Relaxed structures from a DFT study of these cases:
- SrGeO3 (Pm-3m)
- perovskite SrGeO3; stress-free
- ilmenite-type SrGeO3; stress-free
- 4H hexagonal SrGeO3; stress-free
- defect-pyrochlore SrGeO3; stress-free

They can include metastable forms, forms that only their symmetry keeps from distorting, and reference structures, such as a clean host or a free molecule. Many lattices were held, and may come from another functional. Learned potentials proposed many of the starting structures, and made any amorphous part.

A crystal, started in the perovskite structure (SrGeO3), relaxed in PBEsol with the lattice free:
{"group": "I4/mcm", "cell": {"a": 5.366, "c": 7.658}, "sites": [["Ge", "4c", 0, 0, 0], ["O", "4a", 0, 0, 0.25], ["O", "8h", 0.2285, 0.2715, 0], ["Sr", "4b", 0, 0.5, 0.25]]}

A crystal, started in the perovskite structure (SrGeO3), relaxed in r2SCAN+rVV10 with the lattice free:
{"group": "Pm-3m", "cell": {"a": 3.797}, "sites": [["Ge", "1a", 0, 0, 0], ["O", "3d", 0, 0, 0.5], ["Sr", "1b", 0.5, 0.5, 0.5]]}

A crystal, started in the perovskite structure (SrGeO3), relaxed in LDA with the lattice free:
{"group": "I4/mcm", "cell": {"a": 5.317, "c": 7.57}, "sites": [["Ge", "4c", 0, 0, 0], ["O", "4a", 0, 0, 0.25], ["O", "8h", 0.2312, 0.2688, 0.5], ["Sr", "4b", 0, 0.5, 0.25]]}

A crystal, started in the ilmenite structure (SrGeO3), relaxed in PBEsol with the lattice free:
{"group": "R-3", "cell": {"a": 5.248, "c": 16.015}, "sites": [["Ge", "6c", 0, 0, 0.1613], ["O", "18f", 0.0073, 0.593, 0.4307], ["Sr", "6c", 0, 0, 0.3697]]}

A crystal, started in the ilmenite structure (SrGeO3), loosely relaxed in r2SCAN+rVV10 with the lattice free:
{"group": "R-3", "cell": {"a": 5.235, "c": 16.026}, "sites": [["Ge", "6c", 0, 0, 0.1614], ["O", "18f", 0.0066, 0.5917, 0.4311], ["Sr", "6c", 0, 0, 0.3695]]}

A crystal, started in the ilmenite structure (SrGeO3), loosely relaxed in LDA with the lattice free:
{"group": "R-3", "cell": {"a": 5.2, "c": 15.835}, "sites": [["Ge", "6c", 0, 0, 0.1612], ["O", "18f", 0.0074, 0.5926, 0.4305], ["Sr", "6c", 0, 0, 0.369]]}

A crystal, started in the hexagonal perovskite structure (SrGeO3), relaxed in PBEsol with the lattice free:
{"group": "P2_1", "cell": {"a": 5.443, "b": 9.151, "c": 5.443, "beta": 119.99}, "sites": [["Ge", "2a", 0.1558, 0.1142, 0.8072], ["Ge", "2a", 0.1749, 0.3893, 0.8565], ["O", "2a", 0.0192, 0.5243, 0.5529], ["O", "2a", 0.0254, 0.4868, 0.0591], ["O", "2a", 0.1428, 0.7603, 0.3214], ["O", "2a", 0.3186, 0.23, 0.1378], ["O", "2a", 0.3201, 0.2652, 0.6792], ["O", "2a", 0.4787, 0.9922, 0.9408], ["Sr", "2a", 0.1742, 0.7519, 0.8428], ["Sr", "2a", 0.4885, 0.9972, 0.4706]]}

A crystal, started in the hexagonal perovskite structure (SrGeO3), loosely relaxed in r2SCAN+rVV10 with the lattice free:
{"group": "P2_1", "cell": {"a": 5.437, "b": 9.112, "c": 5.437, "beta": 120.0}, "sites": [["Ge", "2a", 0.1551, 0.6137, 0.8404], ["Ge", "2a", 0.1781, 0.889, 0.8278], ["O", "2a", 0.0252, 0.0173, 0.9874], ["O", "2a", 0.0275, 0.9955, 0.4864], ["O", "2a", 0.1406, 0.2612, 0.3198], ["O", "2a", 0.3196, 0.7364, 0.6809], ["O", "2a", 0.3207, 0.7568, 0.1418], ["O", "2a", 0.4752, 0.4907, 0.0161], ["Sr", "2a", 0.1675, 0.2514, 0.8292], ["Sr", "2a", 0.4865, 0.4994, 0.5075]]}

A crystal, started in the hexagonal perovskite structure (SrGeO3), loosely relaxed in LDA with the lattice free:
{"group": "P2_1", "cell": {"a": 5.383, "b": 9.061, "c": 5.383, "beta": 119.99}, "sites": [["Ge", "2a", 0.156, 0.1139, 0.8071], ["Ge", "2a", 0.1747, 0.3895, 0.8565], ["O", "2a", 0.0185, 0.5234, 0.5518], ["O", "2a", 0.0241, 0.4873, 0.0573], ["O", "2a", 0.1441, 0.7598, 0.3223], ["O", "2a", 0.319, 0.2308, 0.1388], ["O", "2a", 0.3204, 0.2648, 0.6783], ["O", "2a", 0.4796, 0.9928, 0.9428], ["Sr", "2a", 0.174, 0.7518, 0.8426], ["Sr", "2a", 0.4887, 0.9972, 0.4706]]}

A crystal, started in the pyrochlore structure (SrGeO3), relaxed in PBEsol with the lattice free:
{"group": "Fd-3m", "origin": 2, "cell": {"a": 10.027}, "sites": [["Ge", "16d", 0, 0, 0.5], ["O", "48f", 0.0753, 0.375, 0.875], ["Sr", "16c", 0, 0, 0]]}

A crystal, started in the pyrochlore structure (SrGeO3), loosely relaxed in r2SCAN+rVV10 with the lattice free:
{"group": "Fd-3m", "origin": 2, "cell": {"a": 10.007}, "sites": [["Ge", "16d", 0, 0, 0.5], ["O", "48f", 0.0741, 0.375, 0.875], ["Sr", "16c", 0, 0, 0]]}

A crystal, started in the pyrochlore structure (SrGeO3), loosely relaxed in LDA with the lattice free:
{"group": "Fd-3m", "origin": 2, "cell": {"a": 9.934}, "sites": [["Ge", "16d", 0, 0, 0.5], ["O", "48f", 0.0751, 0.375, 0.875], ["Sr", "16c", 0, 0, 0]]}
